Relaxed structures from a DFT study of P substituting for Si at the coherent interface of C54 TiSi2(001) with O-terminated α-quartz SiO2(0001)

They can include metastable forms and reference structures, such as a clean host or a free molecule. Learned potentials proposed many of the starting structures, and made any amorphous part.

A slab (O36PSi52Ti19, net moment 1.8 μB), relaxed in r2SCAN with the first 18 atoms held:
108
Lattice="7.1153 4.1324 0 -7.1577 4.1324 0 0 0 37.04" pbc="T T F"
Si -4.676 4.954 15.169
Si 0.068 4.98 15.175
Si 4.831 4.99 15.181
O -5.15 3.595 15.866
O -0.385 3.609 15.864
O 4.371 3.619 15.863
O 2.377 1.972 16.343
O -2.396 1.996 16.363
O -0.05 6.122 16.351
Ti -0.74 3.095 17.642
Ti 4.021 3.1 17.641
Ti 1.616 7.224 17.646
Si -3.191 1.908 17.869
Si 1.578 1.91 17.852
Si -0.834 6.043 17.862
Si -0.539 0.388 18.054
Si -2.941 4.523 18.057
Si 1.821 4.516 18.051
O -0.46 1.628 6.481
O -2.863 5.765 6.485
O 1.909 5.767 6.481
O -0.681 2.889 7.465
O 4.08 2.894 7.47
O 1.687 7.027 7.466
Si -0.055 1.503 8.04
Si -2.456 5.639 8.044
Si 2.309 5.64 8.041
O 1.453 1.463 8.552
O -0.947 5.592 8.551
O 3.815 5.596 8.558
O -0.905 0.632 9.101
O -3.308 4.773 9.107
O 1.453 4.771 9.099
Si -4.785 4.984 9.72
Si -0.023 4.98 9.716
Si 4.736 4.978 9.721
O -5.322 3.572 10.289
O -0.553 3.565 10.281
O 4.199 3.567 10.29
O -2.347 1.848 10.993
O 2.396 1.857 10.99
O 0.002 5.982 10.988
Si -1.417 3.038 11.548
Si 3.329 3.041 11.554
Si 0.928 7.173 11.551
O 0.028 0.052 12.185
O -2.355 4.188 12.171
O 2.398 4.192 12.186
O -0.422 2.544 12.723
O 4.318 2.537 12.729
O 1.923 6.678 12.725
Si 0.103 1.161 13.36
Si -2.298 5.288 13.353
Si 2.457 5.3 13.363
O 1.61 1.32 13.903
O -0.797 5.472 13.904
O 3.959 5.484 13.914
O -0.771 0.734 14.649
O -3.165 4.827 14.637
O 1.583 4.858 14.647
Ti -4.344 5.245 20.007
Ti 0.415 5.243 20.006
Ti 5.174 5.244 20.009
Si -4.337 2.509 20.061
Si 0.426 2.507 20.054
Si -1.962 3.818 20.088
Si 2.796 3.817 20.087
Si -1.978 6.642 20.062
Si 0.396 7.95 20.086
Ti 0.437 1.111 22.2
Si -1.912 2.49 22.2
Si 2.847 2.49 22.202
Si -4.374 3.849 22.18
Si 0.39 3.849 22.179
Si 5.145 3.852 22.183
Ti -1.965 5.24 22.205
Ti 2.795 5.24 22.202
Si 0.446 6.621 22.2
Si -0.799 1.766 24.33
Ti -3.151 3.175 24.325
Ti 1.613 3.164 24.33
Si -5.492 4.582 24.326
Si -0.734 4.565 24.321
Si 4.019 4.569 24.332
Si -3.193 5.909 24.338
Si 1.565 5.901 24.328
Ti -0.787 7.305 24.329
Ti 1.61 7.308 26.445
Si -0.704 0.42 26.474
Si 1.605 1.789 26.499
Ti -0.786 3.18 26.458
Ti 4.014 3.166 26.472
Si 1.654 4.542 26.469
Si -3.162 4.559 26.495
Si -0.806 5.912 26.455
Si 3.963 5.931 26.475
Si 0.342 2.46 28.546
Si -1.936 4.104 28.549
Ti -1.923 1.181 28.63
Si 2.853 3.94 28.595
Ti 0.444 5.181 28.611
Si 2.714 6.444 28.555
Si -1.815 6.632 28.624
Si 0.403 7.879 28.605
Ti -4.409 5.219 28.712
P -3.116 3.154 30.172
Si 1.556 3.242 30.394
Ti 0.28 1.046 30.552

A slab (O36PSi52Ti19, net moment 1.2 μB), relaxed in r2SCAN with the first 18 atoms held:
108
Lattice="7.1153 4.1324 0 -7.1577 4.1324 0 0 0 37.04" pbc="T T F"
Si -4.676 4.954 15.169
Si 0.068 4.98 15.175
Si 4.831 4.99 15.181
O -5.15 3.595 15.866
O -0.385 3.609 15.864
O 4.371 3.619 15.863
O 2.377 1.972 16.343
O -2.396 1.996 16.363
O -0.05 6.122 16.351
Ti -0.74 3.095 17.642
Ti 4.021 3.1 17.641
Ti 1.616 7.224 17.646
Si -3.191 1.908 17.869
Si 1.578 1.91 17.852
Si -0.834 6.043 17.862
Si -0.539 0.388 18.054
Si -2.941 4.523 18.057
Si 1.821 4.516 18.051
O -0.46 1.627 6.485
O -2.864 5.768 6.49
O 1.909 5.768 6.485
O -0.681 2.888 7.468
O 4.08 2.897 7.476
O 1.687 7.028 7.47
Si -0.055 1.503 8.044
Si -2.457 5.641 8.049
Si 2.309 5.641 8.046
O 1.453 1.464 8.556
O -0.947 5.593 8.555
O 3.814 5.598 8.563
O -0.905 0.632 9.105
O -3.308 4.774 9.112
O 1.453 4.772 9.104
Si -4.786 4.985 9.724
Si -0.023 4.98 9.719
Si 4.736 4.978 9.725
O -5.322 3.572 10.291
O -0.553 3.565 10.284
O 4.198 3.567 10.293
O -2.347 1.847 10.997
O 2.394 1.857 10.995
O 0.001 5.983 10.992
Si -1.417 3.038 11.55
Si 3.328 3.042 11.557
Si 0.926 7.173 11.554
O 0.027 0.053 12.186
O -2.356 4.189 12.173
O 2.397 4.193 12.188
O -0.422 2.546 12.726
O 4.318 2.538 12.732
O 1.922 6.679 12.728
Si 0.103 1.162 13.361
Si -2.298 5.289 13.355
Si 2.457 5.301 13.364
O 1.61 1.321 13.903
O -0.797 5.472 13.904
O 3.959 5.484 13.915
O -0.771 0.734 14.65
O -3.164 4.827 14.638
O 1.584 4.858 14.648
Ti -4.344 5.245 20.008
Ti 0.414 5.243 20.004
Ti 5.173 5.245 20.008
Si -4.336 2.507 20.062
Si 0.426 2.505 20.054
Si -1.963 3.817 20.087
Si 2.794 3.82 20.089
Si -1.977 6.643 20.06
Si 0.396 7.951 20.085
Ti 0.442 1.107 22.203
Si -1.912 2.488 22.2
Si 2.847 2.491 22.203
Si -4.374 3.848 22.183
Si 0.392 3.848 22.172
Si 5.142 3.855 22.18
Ti -1.968 5.243 22.203
Ti 2.791 5.243 22.209
Si 0.446 6.621 22.198
Si -0.801 1.752 24.32
Ti -3.148 3.18 24.328
Ti 1.608 3.164 24.323
Si -5.494 4.557 24.345
Si -0.732 4.571 24.301
Si 4.02 4.571 24.336
Si -3.197 5.908 24.34
Si 1.567 5.931 24.346
Ti -0.788 7.302 24.318
Ti -0.801 3.193 26.415
Si 1.623 4.553 26.44
Si -0.8 5.9 26.437
Si -0.682 0.407 26.452
Si 1.642 1.787 26.474
Ti 4.011 3.166 26.48
Si -3.141 4.561 26.515
Si 3.932 5.933 26.465
Ti 1.609 7.309 26.552
Si 0.336 2.426 28.408
Ti -1.91 1.145 28.532
Si 2.802 4.008 28.52
Si -1.944 4.036 28.593
Ti 0.457 5.205 28.596
Si -1.772 6.598 28.579
Ti -4.388 5.282 28.698
Si 2.828 6.5 28.715
Si 0.375 7.951 28.789
P 1.49 3.205 30.215
Si -2.748 2.848 30.437
Ti -0.243 1.405 30.544

A slab (O36PSi52Ti19, net moment 0.9 μB), relaxed in r2SCAN with the first 18 atoms held:
108
Lattice="7.1153 4.1324 0 -7.1577 4.1324 0 0 0 37.04" pbc="T T F"
Si -4.676 4.954 15.169
Si 0.068 4.98 15.175
Si 4.831 4.99 15.181
O -5.15 3.595 15.866
O -0.385 3.609 15.864
O 4.371 3.619 15.863
O 2.377 1.972 16.343
O -2.396 1.996 16.363
O -0.05 6.122 16.351
Ti -0.74 3.095 17.642
Ti 4.021 3.1 17.641
Ti 1.616 7.224 17.646
Si -3.191 1.908 17.869
Si 1.578 1.91 17.852
Si -0.834 6.043 17.862
Si -0.539 0.388 18.054
Si -2.941 4.523 18.057
Si 1.821 4.516 18.051
O -0.461 1.626 6.484
O -2.865 5.772 6.491
O 1.911 5.766 6.485
O -0.682 2.888 7.468
O 4.079 2.899 7.478
O 1.686 7.027 7.469
Si -0.056 1.503 8.044
Si -2.457 5.643 8.05
Si 2.308 5.641 8.047
O 1.452 1.462 8.555
O -0.947 5.594 8.555
O 3.813 5.599 8.565
O -0.906 0.632 9.106
O -3.309 4.774 9.112
O 1.452 4.771 9.104
Si -4.787 4.985 9.724
Si -0.024 4.98 9.719
Si 4.736 4.978 9.726
O -5.322 3.572 10.292
O -0.555 3.565 10.284
O 4.198 3.567 10.294
O -2.347 1.847 10.999
O 2.393 1.858 10.994
O 0.001 5.983 10.992
Si -1.417 3.038 11.551
Si 3.328 3.041 11.557
Si 0.926 7.173 11.554
O 0.027 0.053 12.186
O -2.357 4.188 12.174
O 2.397 4.194 12.188
O -0.421 2.546 12.726
O 4.317 2.538 12.732
O 1.922 6.679 12.729
Si 0.103 1.162 13.361
Si -2.299 5.289 13.355
Si 2.457 5.301 13.364
O 1.61 1.32 13.903
O -0.797 5.473 13.904
O 3.959 5.484 13.915
O -0.771 0.734 14.65
O -3.164 4.828 14.639
O 1.583 4.858 14.648
Ti -4.344 5.245 20.008
Ti 0.414 5.241 20.004
Ti 5.172 5.244 20.007
Si -4.336 2.507 20.062
Si 0.426 2.504 20.055
Si -1.96 3.82 20.085
Si 2.793 3.819 20.091
Si -1.978 6.644 20.06
Si 0.394 7.949 20.084
Ti 0.446 1.103 22.2
Si -1.921 2.489 22.191
Si 2.846 2.489 22.208
Si -4.378 3.848 22.187
Si 0.395 3.847 22.174
Si 5.142 3.86 22.175
Ti -1.966 5.243 22.204
Ti 2.788 5.245 22.212
Si 0.454 6.62 22.197
Si -0.795 1.771 24.294
Ti -3.146 3.182 24.33
Ti 1.606 3.164 24.333
Si -0.727 4.571 24.306
Si 4.01 4.567 24.332
Si -3.203 5.894 24.339
Ti -0.794 7.288 24.301
Si -5.494 4.554 24.362
Si 1.559 5.933 24.364
Si -0.706 0.432 26.357
Ti -0.803 3.184 26.413
Si -0.822 5.888 26.442
Si 1.597 1.803 26.498
Ti 3.999 3.162 26.463
Si -3.135 4.558 26.526
Si 1.634 4.557 26.469
Si 3.942 5.927 26.464
Ti 1.597 7.313 26.614
Ti -1.826 1.087 28.486
Si 0.329 2.576 28.491
Si 2.806 3.917 28.585
Si -1.927 4.044 28.625
Ti 0.472 5.286 28.612
Si -1.847 6.601 28.574
Ti -4.418 5.259 28.671
Si 2.934 6.395 28.73
P 0.422 7.887 28.815
Si -2.625 2.729 30.428
Si 1.589 3.072 30.393
Ti -0.189 1.232 30.491
